Relaxed structures from a DFT study of Co on Sc's site at the superlattice intrinsic stacking fault on (111) in Al3Sc (Pm-3m)

They can include metastable forms and reference structures, such as a clean host or a free molecule. Learned potentials proposed many of the starting structures, and made any amorphous part.

A guest at one site (Al90CoSc29, net moment 0.5 μB), relaxed in r2SCAN:
120
Lattice="8.6692 -5.0052 0 0 10.0104 0 -2.8897 -1.6684 23.5511" pbc="T T T"
Sc 5.802 -3.32 1.216
Al 1.466 -0.818 1.214
Al 4.35 -0.82 1.202
Al 7.246 -0.816 1.206
Al 0.021 1.684 1.214
Sc 2.914 1.686 1.193
Al 5.801 1.685 1.177
Al 1.462 4.182 1.202
Al 4.357 4.186 1.177
Al 7.249 4.188 1.193
Sc 0.023 6.689 1.216
Al 2.913 6.688 1.206
Sc 5.797 3.35 3.537
Al 7.245 -4.16 3.573
Sc 2.907 -1.657 3.568
Al 5.795 -1.653 3.576
Al 1.463 0.848 3.572
Al 4.353 0.846 3.566
Al 7.238 0.847 3.571
Sc 0.016 3.351 3.568
Al 2.907 3.352 3.566
Al 4.35 5.85 3.571
Al 1.463 5.85 3.576
Al 0.017 8.36 3.573
Al 4.347 -2.492 5.936
Al 7.238 -2.492 5.935
Al 2.902 0.009 5.934
Sc 5.791 0.01 5.949
Al 1.456 2.514 5.934
Al 4.347 2.513 5.925
Al 7.236 2.514 5.93
Al 0.013 5.015 5.936
Sc 2.901 5.015 5.949
Al 5.792 5.014 5.93
Al 1.458 7.519 5.935
Sc 0.015 0.012 5.951
Sc 5.789 -3.329 8.302
Al 1.462 -0.83 8.29
Al 4.337 -0.831 8.293
Al 7.24 -0.83 8.291
Al 0.009 1.686 8.29
Sc 2.9 1.678 8.293
Al 5.79 1.685 8.29
Al 1.446 4.176 8.293
Al 4.351 4.177 8.29
Al 7.227 4.176 8.292
Sc 0.008 6.683 8.302
Al 2.899 6.69 8.291
Al 7.301 -4.208 10.641
Al 5.78 -1.58 10.642
Al 1.384 0.803 10.64
Al 4.402 0.802 10.641
Al 7.154 0.8 10.641
Al 2.893 3.416 10.641
Al 1.519 5.8 10.642
Al 4.267 5.801 10.641
Al 0.004 8.432 10.641
Sc 2.893 -1.665 10.657
Sc 0.002 3.343 10.657
Sc 5.785 3.343 10.653
Al 2.889 -3.417 12.989
Sc 5.776 -3.335 12.971
Al -1.383 -0.795 12.99
Al 1.37 -0.791 12.989
Al 4.401 -0.79 12.991
Al -0.002 1.587 12.989
Al 5.776 1.595 12.992
Sc 2.889 1.671 12.991
Al -1.518 4.216 12.989
Al 1.514 4.211 12.991
Al 4.266 4.209 12.992
Sc -0.003 6.675 12.971
Al 4.336 -4.169 15.335
Al -0.015 -1.679 15.336
Sc 2.882 -1.668 15.331
Al 5.774 -1.677 15.334
Al -1.465 0.832 15.336
Al 1.439 0.834 15.336
Sc -0.006 3.335 15.331
Sc 5.76 3.329 15.349
Al -1.445 5.845 15.335
Al 1.432 5.844 15.334
Al 4.315 0.838 15.358
Al 2.881 3.323 15.358
Al 5.759 -5.016 17.706
Al 1.435 -2.499 17.691
Al 4.331 -2.484 17.702
Sc -0.036 -0.017 17.668
Al 2.879 0.012 17.702
Sc 5.808 -0.012 17.667
Al -1.45 2.497 17.691
Al 1.447 2.492 17.702
Al 0.011 4.998 17.702
Sc 2.891 5.041 17.667
Al -1.467 7.501 17.706
Al 4.252 2.458 17.806
Co 2.444 1.414 19.622
Al 2.903 -3.335 20.039
Sc 5.787 -3.313 20.046
Al -1.441 -0.829 20.047
Al 1.466 -0.794 20.032
Al 4.268 -0.708 20.04
Al 0.043 1.672 20.032
Al 1.518 4.055 20.04
Al -1.439 4.186 20.039
Sc 0.022 6.673 20.046
Al 5.707 1.685 20.058
Al 4.31 4.105 20.058
Al 1.529 0.886 22.274
Al 4.322 0.886 22.337
Al 2.926 3.305 22.337
Al 4.356 -4.168 22.394
Sc 2.907 -1.696 22.403
Al 0.034 -1.645 22.382
Al 5.776 -1.637 22.389
Al -1.41 0.857 22.382
Sc -0.018 3.371 22.403
Sc 5.832 3.37 22.418
Al 1.468 5.826 22.389
Al -1.435 5.862 22.394

A guest at one site (Al90CoSc29, net moment 1.4 μB), relaxed in r2SCAN:
120
Lattice="8.6692 -5.0052 0 0 10.0104 0 -2.8897 -1.6684 23.5511" pbc="T T T"
Sc 5.781 -3.333 1.209
Al 1.447 -0.829 1.207
Al 4.336 -0.83 1.205
Al 7.227 -0.831 1.205
Al 0.002 1.672 1.207
Sc 2.892 1.673 1.207
Al 5.782 1.672 1.205
Al 1.447 4.175 1.205
Al 4.336 4.176 1.205
Al 7.226 4.175 1.203
Sc 0.001 6.678 1.209
Al 2.891 6.679 1.205
Al 7.229 -4.168 3.573
Sc 2.892 -1.665 3.565
Al 5.78 -1.663 3.574
Al 1.448 0.839 3.57
Al 4.336 0.838 3.571
Al 7.225 0.84 3.573
Sc 0.001 3.342 3.565
Al 2.891 3.341 3.571
Sc 5.782 3.341 3.564
Al 1.447 5.842 3.574
Al 4.337 5.842 3.573
Al 0.002 8.349 3.573
Al 4.334 -2.499 5.942
Al 7.228 -2.495 5.942
Sc 0.006 0.007 5.941
Al 2.891 -0.002 5.93
Sc 5.776 0.008 5.942
Al 1.441 2.509 5.93
Al 4.342 2.51 5.931
Al 7.225 2.511 5.942
Al 0 5.008 5.942
Sc 2.892 5.003 5.942
Al 5.784 5.007 5.942
Al 1.45 7.512 5.942
Sc 5.783 -3.332 8.334
Al 1.462 -0.83 8.288
Al 4.322 -0.831 8.291
Al 7.212 -0.82 8.282
Al 0.009 1.687 8.288
Sc 2.893 1.674 8.305
Al 5.776 1.688 8.288
Al 1.438 4.163 8.291
Al 4.347 4.163 8.288
Al 7.243 4.185 8.284
Sc 0.003 6.679 8.334
Al 2.893 6.661 8.282
Sc 2.891 -1.745 10.632
Sc -0.069 3.381 10.632
Sc 5.852 3.382 10.63
Al 7.352 -4.183 10.653
Al 5.731 -1.546 10.655
Al 7.098 0.823 10.656
Al 1.485 0.86 10.718
Al 4.296 0.861 10.721
Al 2.891 3.295 10.721
Al 1.524 5.741 10.655
Al 4.259 5.741 10.656
Al 0.051 8.464 10.653
Sc 5.779 -3.332 12.932
Sc 0.001 6.676 12.932
Al 2.892 -3.491 12.974
Al -1.307 -0.751 12.972
Al 1.477 -0.709 12.968
Al 4.307 -0.709 12.968
Al 0.122 1.639 12.968
Al 5.666 1.637 12.97
Al 1.537 4.089 12.968
Al 4.248 4.094 12.97
Al -1.58 4.255 12.974
Co 2.915 1.686 13.408
Al 4.344 -4.185 15.29
Al 0.022 -1.66 15.29
Sc 2.891 -1.703 15.314
Al 5.762 -1.66 15.291
Al -1.43 0.854 15.29
Al 1.473 0.853 15.287
Al 4.316 0.851 15.297
Al 2.892 3.317 15.297
Sc -0.032 3.361 15.314
Sc 5.816 3.361 15.316
Al 1.44 5.825 15.291
Al -1.455 5.86 15.29
Sc 0.008 0.008 17.648
Sc 5.779 0.007 17.649
Sc 2.893 5.006 17.649
Al 5.787 -4.995 17.666
Al 1.446 -2.504 17.667
Al 4.341 -2.504 17.666
Al 2.893 0.005 17.659
Al -1.448 2.509 17.667
Al 1.448 2.508 17.659
Al 4.338 2.508 17.66
Al -0.001 5.016 17.666
Al -1.435 7.514 17.666
Al 2.894 -3.333 20.028
Sc 5.784 -3.332 20.03
Al -1.441 -0.829 20.028
Al 1.447 -0.829 20.027
Al 4.338 -0.829 20.028
Al 0.003 1.673 20.027
Sc 2.893 1.674 20.02
Al 5.783 1.673 20.027
Al -1.443 4.178 20.028
Al 1.448 4.176 20.028
Al 4.338 4.177 20.027
Sc 0.004 6.679 20.03
Al 4.338 -4.166 22.394
Al 0.003 -1.664 22.392
Sc 2.894 -1.664 22.393
Al 5.783 -1.663 22.393
Al -1.442 0.84 22.392
Al 1.448 0.839 22.39
Al 4.339 0.839 22.391
Sc 0.003 3.343 22.393
Al 2.894 3.343 22.391
Sc 5.783 3.342 22.393
Al -1.442 5.845 22.394
Al 1.449 5.844 22.393

A guest at one site (Al90CoSc29, net moment 1 μB), relaxed in r2SCAN:
120
Lattice="8.6692 -5.0052 0 0 10.0104 0 -2.8897 -1.6684 23.5511" pbc="T T T"
Sc 5.777 -3.335 1.205
Al 1.443 -0.833 1.206
Al 4.334 -0.832 1.203
Al 7.221 -0.831 1.203
Al -0.003 1.671 1.206
Sc 2.889 1.671 1.199
Al 5.778 1.67 1.203
Al 1.444 4.175 1.203
Al 4.332 4.174 1.203
Al 7.222 4.173 1.206
Sc -0.002 6.675 1.205
Al 2.888 6.674 1.203
Al 7.226 -4.169 3.565
Sc 2.891 -1.665 3.562
Al 5.781 -1.662 3.566
Al 1.444 0.837 3.562
Al 4.338 0.836 3.564
Al 7.225 0.837 3.565
Sc 0 3.341 3.562
Al 2.89 3.344 3.564
Sc 5.78 3.34 3.562
Al 1.448 5.843 3.566
Al 4.334 5.843 3.565
Al -0.001 8.347 3.565
Al 4.336 -2.496 5.926
Al 7.23 -2.496 5.922
Sc 0.004 0.005 5.935
Al 2.894 0.004 5.924
Sc 5.783 0.005 5.94
Al 1.448 2.509 5.924
Al 4.341 2.509 5.925
Al 7.227 2.509 5.924
Al 0.004 5.008 5.926
Sc 2.893 5.01 5.94
Al 5.783 5.009 5.924
Al 1.45 7.514 5.922
Sc 5.79 -3.328 8.283
Al 1.457 -0.828 8.279
Al 4.336 -0.831 8.284
Al 7.24 -0.829 8.282
Al 0.008 1.681 8.279
Sc 2.898 1.677 8.286
Al 5.788 1.684 8.282
Al 1.446 4.176 8.284
Al 4.349 4.176 8.282
Al 7.229 4.177 8.282
Sc 0.01 6.683 8.283
Al 2.899 6.689 8.282
Al 7.302 -4.203 10.623
Sc 2.897 -1.657 10.644
Al 5.789 -1.58 10.627
Al 1.384 0.802 10.621
Al 4.417 0.802 10.626
Al 7.167 0.803 10.628
Sc 0.011 3.342 10.644
Sc 5.792 3.347 10.645
Al 2.9 3.429 10.626
Al 1.523 5.809 10.627
Al 4.276 5.81 10.628
Al 0.008 8.43 10.623
Sc 2.904 1.68 12.947
Al 2.898 -3.412 12.978
Sc 5.79 -3.327 12.958
Al -1.353 -0.778 12.984
Al 1.375 -0.776 12.981
Al 4.417 -0.78 12.974
Al 0.013 1.584 12.981
Al 5.794 1.596 12.979
Al -1.508 4.221 12.978
Al 1.53 4.22 12.974
Al 4.277 4.224 12.979
Sc 0.01 6.683 12.958
Al 4.374 -4.167 15.335
Sc 2.931 -1.676 15.295
Al 5.808 -1.682 15.335
Al 4.321 0.837 15.329
Al 2.883 3.328 15.329
Sc 5.758 3.328 15.298
Sc 0.011 3.381 15.295
Al -1.424 5.877 15.335
Al 1.445 5.876 15.335
Al 0.015 -1.589 15.383
Al -1.372 0.812 15.383
Al 1.414 0.82 15.361
Al 5.894 -5.013 17.681
Al 4.349 -2.497 17.674
Al 1.392 -2.377 17.672
Al 2.782 0.004 17.663
Sc 5.793 0.007 17.664
Al -1.365 2.399 17.672
Al 1.392 2.412 17.663
Al 4.34 2.509 17.679
Al 0.009 5.019 17.674
Sc 2.9 5.019 17.664
Al -1.397 7.616 17.681
Co -0.174 -0.097 18.237
Al 2.875 -3.319 20.017
Sc 5.751 -3.32 20.043
Al 1.41 -0.81 20.01
Al 4.318 -0.828 20.012
Al 0 1.631 20.01
Sc 2.915 1.686 20.044
Al 5.784 1.67 20.026
Al -1.44 4.154 20.017
Al 1.439 4.158 20.012
Al 4.336 4.179 20.026
Sc -0.003 6.645 20.043
Al -1.466 -0.843 20.075
Al 4.325 -4.165 22.395
Al -0.004 -1.676 22.398
Sc 2.882 -1.661 22.385
Al 5.773 -1.663 22.391
Al -1.456 0.839 22.398
Al 1.446 0.838 22.388
Al 4.334 0.836 22.394
Sc -0.001 3.331 22.385
Al 2.888 3.34 22.394
Sc 5.773 3.337 22.399
Al -1.447 5.833 22.395
Al 1.443 5.836 22.391

A guest at one site (Al90CoSc29, net moment 1.4 μB), relaxed in r2SCAN with forces of up to 0.19 eV/Å left:
120
Lattice="8.6692 -5.0052 0 0 10.0104 0 -2.8897 -1.6684 23.5511" pbc="T T T"
Al 1.418 -0.81 1.148
Al 0.004 1.638 1.148
Al 7.257 4.193 1.147
Sc 5.756 -3.318 1.205
Al 4.326 -0.823 1.195
Al 7.229 -0.846 1.195
Sc 2.919 1.688 1.21
Al 5.795 1.68 1.197
Al 1.447 4.162 1.195
Al 4.35 4.183 1.197
Sc 0.002 6.649 1.205
Al 2.879 6.689 1.195
Al 7.228 -4.166 3.544
Al 1.447 0.839 3.544
Al 0.003 8.347 3.544
Sc 2.89 -1.661 3.558
Al 5.783 -1.66 3.561
Al 4.342 0.838 3.563
Al 7.225 0.838 3.56
Sc 0.004 3.338 3.558
Al 2.894 3.346 3.563
Sc 5.786 3.344 3.556
Al 1.451 5.843 3.561
Al 4.336 5.843 3.56
Al 4.336 -2.496 5.927
Al 7.228 -2.496 5.924
Sc 0.004 0.005 5.91
Al 2.895 0.004 5.924
Sc 5.784 0.004 5.937
Al 1.448 2.51 5.924
Al 4.343 2.511 5.926
Al 7.226 2.507 5.923
Al 0.003 5.008 5.927
Sc 2.892 5.012 5.937
Al 5.782 5.009 5.923
Al 1.45 7.513 5.924
Sc 5.784 -3.33 8.287
Al 1.457 -0.833 8.278
Al 4.33 -0.832 8.286
Al 7.237 -0.832 8.284
Al 0.004 1.683 8.278
Sc 2.895 1.675 8.29
Al 5.784 1.683 8.281
Al 1.441 4.171 8.286
Al 4.347 4.172 8.281
Al 7.22 4.171 8.278
Sc 0.005 6.679 8.287
Al 2.895 6.688 8.284
Al 7.296 -4.208 10.627
Al 5.782 -1.581 10.629
Al 1.375 0.797 10.629
Al 4.41 0.799 10.628
Al 7.157 0.799 10.629
Sc 5.784 3.342 10.647
Al 2.894 3.425 10.628
Al 1.519 5.803 10.629
Al 4.268 5.804 10.629
Al 0.001 8.428 10.627
Sc 2.892 -1.663 10.654
Sc 0.003 3.341 10.654
Al 2.895 -3.417 12.983
Sc 5.782 -3.329 12.96
Al -1.382 -0.795 12.988
Al 1.373 -0.79 12.983
Al 4.408 -0.785 12.981
Al 0 1.589 12.983
Al 5.782 1.601 12.988
Sc 2.888 1.671 12.957
Al -1.514 4.22 12.983
Al 1.521 4.215 12.981
Al 4.275 4.212 12.988
Sc 0.005 6.677 12.96
Al 4.345 -4.163 15.329
Al -0.001 -1.675 15.332
Sc 2.89 -1.666 15.325
Al 5.78 -1.672 15.325
Al -1.454 0.842 15.332
Al 1.451 0.841 15.324
Al 4.328 0.844 15.331
Sc -0.001 3.34 15.325
Al 2.892 3.331 15.331
Al -1.435 5.85 15.329
Al 1.44 5.846 15.325
Sc 5.779 3.34 15.367
Al 5.782 -4.998 17.711
Al 1.444 -2.498 17.689
Al 4.337 -2.501 17.688
Sc 0.001 0.004 17.676
Al 2.892 0.005 17.687
Sc 5.781 0.007 17.675
Al -1.444 2.505 17.689
Al 1.448 2.507 17.687
Al 4.336 2.506 17.711
Al 0 5.011 17.688
Sc 2.894 5.008 17.675
Al -1.441 7.511 17.711
Sc 5.782 -3.298 20.047
Sc 2.863 1.656 20.044
Sc 0.032 6.661 20.047
Al 2.908 -3.344 20.052
Al -1.48 -0.851 20.112
Al 1.43 -0.836 20.052
Al 4.338 -0.812 20.053
Al -0.012 1.662 20.052
Al 5.782 1.716 20.108
Al -1.445 4.196 20.052
Al 1.463 4.168 20.053
Al 4.374 4.154 20.108
Al 4.374 -4.226 22.402
Al -0.065 -1.665 22.402
Sc 2.895 -1.664 22.397
Al 5.783 -1.662 22.4
Al -1.477 0.781 22.402
Al 1.446 0.838 22.401
Al 4.372 0.898 22.399
Sc 0.003 3.344 22.397
Al 2.961 3.342 22.399
Al 1.45 5.844 22.4
Al -1.475 5.906 22.402
Co 5.771 3.335 22.457

A guest at one site (Al90CoSc29, net moment 1.1 μB), relaxed in r2SCAN:
120
Lattice="8.6692 -5.0052 0 0 10.0104 0 -2.8897 -1.6684 23.5511" pbc="T T T"
Sc 5.78 -3.335 1.215
Al 1.444 -0.831 1.212
Al 4.335 -0.832 1.211
Al 7.225 -0.832 1.211
Al 0.001 1.67 1.212
Sc 2.891 1.672 1.211
Al 5.78 1.671 1.21
Al 1.445 4.174 1.211
Al 4.335 4.174 1.21
Al 7.224 4.174 1.208
Sc -0.001 6.677 1.215
Al 2.89 6.676 1.211
Al 7.224 -4.172 3.58
Sc 2.887 -1.669 3.573
Al 5.776 -1.666 3.582
Al 1.444 0.836 3.577
Al 4.332 0.834 3.578
Al 7.22 0.836 3.58
Sc -0.004 3.338 3.573
Al 2.886 3.338 3.578
Sc 5.777 3.338 3.57
Al 1.443 5.839 3.582
Al 4.332 5.839 3.58
Al -0.003 8.346 3.58
Al 7.22 -2.501 5.949
Sc -0.001 0.002 5.949
Al 2.884 -0.005 5.94
Al 1.435 2.504 5.94
Al 4.336 2.506 5.94
Al 1.442 7.507 5.949
Al 4.328 -2.503 5.951
Sc 5.769 0.003 5.953
Al 7.216 2.505 5.95
Al -0.006 5.003 5.951
Sc 2.885 4.999 5.953
Al 5.776 5.001 5.95
Sc 5.774 -3.334 8.337
Al 1.451 -0.836 8.299
Al 4.314 -0.832 8.306
Al 7.208 -0.825 8.296
Al -0.001 1.678 8.299
Sc 2.884 1.667 8.315
Al 5.766 1.682 8.301
Al 1.434 4.156 8.306
Al 4.338 4.157 8.301
Al 7.226 4.174 8.288
Sc -0.003 6.671 8.337
Al 2.887 6.658 8.296
Sc 2.881 -1.738 10.649
Sc -0.067 3.367 10.649
Sc 5.828 3.367 10.645
Al 7.329 -4.192 10.652
Al 5.724 -1.539 10.667
Al 1.455 0.842 10.716
Al 7.105 0.816 10.655
Al 1.527 5.73 10.667
Al 4.258 5.749 10.655
Al 0.032 8.447 10.652
Al 4.284 0.866 10.758
Al 2.89 3.281 10.758
Sc 5.771 -3.316 12.941
Sc 0.012 6.66 12.941
Al 2.889 -3.478 12.982
Al -1.328 -0.765 12.975
Al 1.444 -0.738 12.969
Al 4.293 -0.679 12.987
Al 0.081 1.624 12.969
Al 5.782 1.633 12.992
Al 1.557 4.061 12.987
Al -1.57 4.245 12.982
Al 4.303 4.195 12.992
Co 3.39 1.96 13.223
Al 1.525 0.883 15.189
Al 4.359 -4.168 15.309
Al 0.032 -1.658 15.295
Sc 2.893 -1.708 15.321
Al 5.762 -1.65 15.295
Al -1.422 0.86 15.295
Al 4.322 0.861 15.277
Al 2.905 3.316 15.277
Sc -0.035 3.363 15.321
Sc 5.824 3.365 15.328
Al 1.45 5.819 15.295
Al -1.432 5.863 15.309
Sc 0.022 0.015 17.644
Al 2.899 0.014 17.643
Sc 5.786 0.012 17.65
Al 1.459 2.508 17.643
Sc 2.901 5.009 17.65
Al 5.797 -4.99 17.67
Al 1.453 -2.497 17.67
Al 4.346 -2.498 17.673
Al -1.438 2.51 17.67
Al 4.343 2.51 17.658
Al 0.008 5.017 17.673
Al -1.425 7.519 17.67
Al 2.898 -3.332 20.033
Sc 5.789 -3.329 20.035
Al -1.434 -0.825 20.032
Al 1.452 -0.826 20.028
Al 4.341 -0.827 20.029
Al 0.009 1.674 20.028
Sc 2.897 1.675 20.014
Al 5.788 1.675 20.03
Al -1.438 4.179 20.033
Al 1.453 4.177 20.029
Al 4.342 4.178 20.03
Sc 0.009 6.682 20.035
Al 4.339 -4.167 22.398
Al 0.006 -1.662 22.394
Sc 2.895 -1.664 22.398
Al 5.784 -1.661 22.397
Al -1.439 0.84 22.394
Al 1.449 0.839 22.392
Al 4.34 0.84 22.393
Sc 0.004 3.343 22.398
Al 2.895 3.343 22.393
Sc 5.784 3.342 22.397
Al -1.441 5.845 22.398
Al 1.451 5.843 22.397

A guest at one site (Al90CoSc29), relaxed in r2SCAN:
120
Lattice="8.6692 -5.0052 0 0 10.0104 0 -2.8897 -1.6684 23.5511" pbc="T T T"
Sc 5.785 -3.329 1.21
Al 1.452 -0.827 1.208
Al 4.341 -0.827 1.21
Al 7.232 -0.826 1.21
Al 0.007 1.677 1.208
Sc 2.895 1.675 1.209
Al 5.785 1.675 1.209
Al 1.451 4.179 1.21
Al 4.34 4.178 1.209
Al 7.229 4.177 1.205
Sc 0.006 6.68 1.21
Al 2.897 6.682 1.21
Al 7.226 -4.167 3.573
Sc 2.89 -1.664 3.574
Al 5.78 -1.663 3.573
Al 1.445 0.838 3.572
Al 4.336 0.838 3.575
Al 7.225 0.838 3.573
Sc 0 3.34 3.574
Al 2.89 3.342 3.575
Sc 5.781 3.341 3.574
Al 1.447 5.842 3.573
Al 4.335 5.844 3.573
Al 0.001 8.347 3.573
Al 4.329 -2.499 5.942
Al 7.223 -2.499 5.94
Sc -0.004 0.002 5.949
Al 2.886 0 5.94
Al 1.44 2.505 5.94
Al 4.334 2.506 5.937
Al 7.216 2.506 5.938
Al -0.003 5.004 5.942
Al 5.775 5.002 5.938
Al 1.444 7.511 5.94
Sc 5.775 0.001 5.95
Sc 2.885 5.006 5.95
Sc 5.775 -3.339 8.301
Al 1.442 -0.839 8.306
Al 4.32 -0.837 8.309
Al 7.225 -0.836 8.306
Al -0.009 1.674 8.306
Sc 2.883 1.668 8.302
Al 5.772 1.674 8.293
Al 1.432 4.165 8.309
Al 4.333 4.168 8.293
Al 7.213 4.168 8.297
Sc -0.007 6.676 8.301
Al 2.885 6.681 8.306
Al 7.28 -4.227 10.644
Al 5.77 -1.572 10.635
Al 1.343 0.779 10.636
Al 4.401 0.792 10.634
Al 7.14 0.795 10.637
Al 2.883 3.421 10.634
Al 1.521 5.788 10.635
Al 4.256 5.791 10.637
Al -0.024 8.424 10.644
Sc 2.877 -1.67 10.691
Sc -0.011 3.332 10.691
Sc 5.769 3.334 10.67
Sc 5.767 -3.283 12.934
Sc 2.836 1.641 12.923
Sc 0.037 6.641 12.934
Al 2.915 -3.448 13.001
Al 1.321 -0.809 13.003
Al 4.395 -0.762 12.998
Al -0.043 1.554 13.003
Al 5.76 1.693 13.033
Al 4.343 4.147 13.033
Al 1.534 4.193 12.998
Al -1.532 4.254 13.001
Al -1.513 -0.87 13.109
Al 4.426 -4.284 15.319
Al -0.061 -1.673 15.332
Sc 2.887 -1.679 15.306
Al 5.774 -1.67 15.322
Al -1.483 0.789 15.332
Al 1.448 0.84 15.31
Al 4.362 0.929 15.305
Sc -0.014 3.345 15.306
Al 2.982 3.319 15.305
Al 1.438 5.842 15.322
Al -1.5 5.981 15.319
Co 6.196 3.581 15.799
Al 4.426 2.559 17.574
Al 5.801 -4.995 17.678
Al 1.454 -2.487 17.671
Al 4.353 -2.508 17.658
Sc 0.043 0.028 17.666
Al 2.92 0.032 17.652
Sc 5.791 -0.017 17.665
Al -1.43 2.508 17.671
Al 1.485 2.518 17.652
Al 0.001 5.029 17.658
Sc 2.878 5.029 17.665
Al -1.429 7.527 17.678
Al 2.902 -3.323 20.033
Sc 5.795 -3.324 20.036
Al -1.421 -0.817 20.036
Al 1.466 -0.814 20.031
Al 4.35 -0.82 20.029
Al 0.025 1.682 20.031
Sc 2.919 1.689 20.022
Al 5.798 1.684 20.014
Al -1.43 4.181 20.033
Al 1.462 4.183 20.029
Al 4.355 4.185 20.014
Sc 0.016 6.686 20.036
Al 4.348 -4.161 22.397
Al 0.013 -1.656 22.396
Sc 2.904 -1.656 22.394
Al 5.792 -1.657 22.397
Al -1.431 0.845 22.396
Al 1.459 0.846 22.394
Al 4.346 0.846 22.393
Sc 0.014 3.348 22.394
Al 2.903 3.347 22.393
Sc 5.791 3.347 22.384
Al -1.432 5.851 22.397
Al 1.457 5.85 22.397

A guest at one site (Al90CoSc29, net moment 0.8 μB), relaxed in r2SCAN:
120
Lattice="8.6692 -5.0052 0 0 10.0104 0 -2.8897 -1.6684 23.5511" pbc="T T T"
Sc 5.791 -3.325 1.211
Al 1.455 -0.821 1.208
Al 4.347 -0.823 1.211
Al 7.236 -0.823 1.213
Al 0.012 1.677 1.208
Sc 2.902 1.68 1.204
Al 5.793 1.682 1.212
Al 1.457 4.183 1.211
Al 4.349 4.183 1.212
Al 7.239 4.184 1.206
Sc 0.012 6.685 1.211
Al 2.901 6.685 1.213
Al 7.233 -4.164 3.57
Sc 2.897 -1.66 3.569
Al 5.788 -1.657 3.574
Al 1.45 0.842 3.566
Al 4.345 0.842 3.571
Al 7.232 0.843 3.574
Sc 0.007 3.346 3.569
Al 2.897 3.349 3.571
Sc 5.788 3.346 3.568
Al 1.455 5.848 3.574
Al 4.342 5.849 3.574
Al 0.007 8.353 3.57
Al 4.336 -2.494 5.933
Al 7.229 -2.495 5.929
Sc 0.004 0.007 5.94
Al 2.894 0.005 5.931
Sc 5.782 0.006 5.947
Al 1.447 2.511 5.931
Al 4.34 2.51 5.931
Al 7.226 2.51 5.932
Al 0.003 5.009 5.933
Sc 2.892 5.011 5.947
Al 5.783 5.01 5.932
Al 1.45 7.515 5.929
Sc 5.782 -3.332 8.292
Al 1.451 -0.831 8.287
Al 4.329 -0.833 8.293
Al 7.233 -0.832 8.29
Al 0.002 1.679 8.287
Sc 2.891 1.674 8.291
Al 5.78 1.681 8.288
Al 1.439 4.172 8.293
Al 4.342 4.172 8.288
Al 7.222 4.174 8.288
Sc 0.002 6.68 8.292
Al 2.892 6.687 8.29
Al 7.29 -4.21 10.629
Al 5.774 -1.584 10.635
Al 1.374 0.798 10.632
Al 4.398 0.798 10.637
Al 7.15 0.797 10.634
Sc 5.778 3.341 10.649
Al 2.886 3.417 10.637
Al 1.511 5.8 10.635
Al 4.261 5.801 10.634
Al -0.005 8.426 10.629
Sc 2.883 -1.664 10.653
Sc -0.003 3.336 10.653
Al 2.88 -3.42 12.985
Sc 5.77 -3.335 12.959
Al -1.373 -0.788 12.985
Al 1.354 -0.785 12.994
Al 4.398 -0.789 12.987
Al -0.007 1.572 12.994
Al 5.775 1.587 12.982
Sc 2.881 1.668 12.972
Al -1.525 4.211 12.985
Al 1.512 4.21 12.987
Al 4.258 4.215 12.982
Sc -0.008 6.671 12.959
Al 4.349 -4.177 15.336
Sc 2.911 -1.687 15.305
Al 5.79 -1.69 15.34
Al 4.297 0.829 15.346
Al 2.862 3.314 15.346
Sc 5.741 3.319 15.3
Sc -0.01 3.372 15.305
Al -1.446 5.862 15.336
Al 1.428 5.867 15.34
Al -0.017 -1.612 15.381
Al -1.409 0.799 15.381
Al 1.369 0.795 15.411
Al 5.889 -5.007 17.668
Al 4.336 -2.501 17.685
Al 1.389 -2.379 17.682
Al 2.8 -0.002 17.69
Sc 5.777 -0.002 17.672
Al -1.37 2.399 17.682
Al 1.394 2.433 17.69
Al 4.329 2.504 17.68
Al -0.002 5.013 17.685
Sc 2.882 5.011 17.672
Al -1.396 7.61 17.668
Co 0.303 0.18 18.237
Al 2.894 -3.321 20.026
Al -1.364 -0.783 19.966
Al 4.343 -0.818 20.035
Sc 2.929 1.696 20.049
Al 5.807 1.698 20.018
Al -1.433 4.173 20.026
Al 1.459 4.177 20.035
Al 4.37 4.188 20.018
Sc 5.765 -3.31 20.05
Al 1.465 -0.823 20.062
Al 0.015 1.687 20.062
Sc 0.012 6.655 20.05
Al 4.349 -4.159 22.398
Al 0.018 -1.657 22.392
Sc 2.906 -1.655 22.402
Al 5.791 -1.651 22.401
Al -1.431 0.851 22.392
Al 1.472 0.855 22.413
Al 4.358 0.855 22.399
Sc 0.016 3.352 22.402
Al 2.915 3.354 22.399
Sc 5.808 3.358 22.383
Al 1.461 5.848 22.401
Al -1.431 5.853 22.398
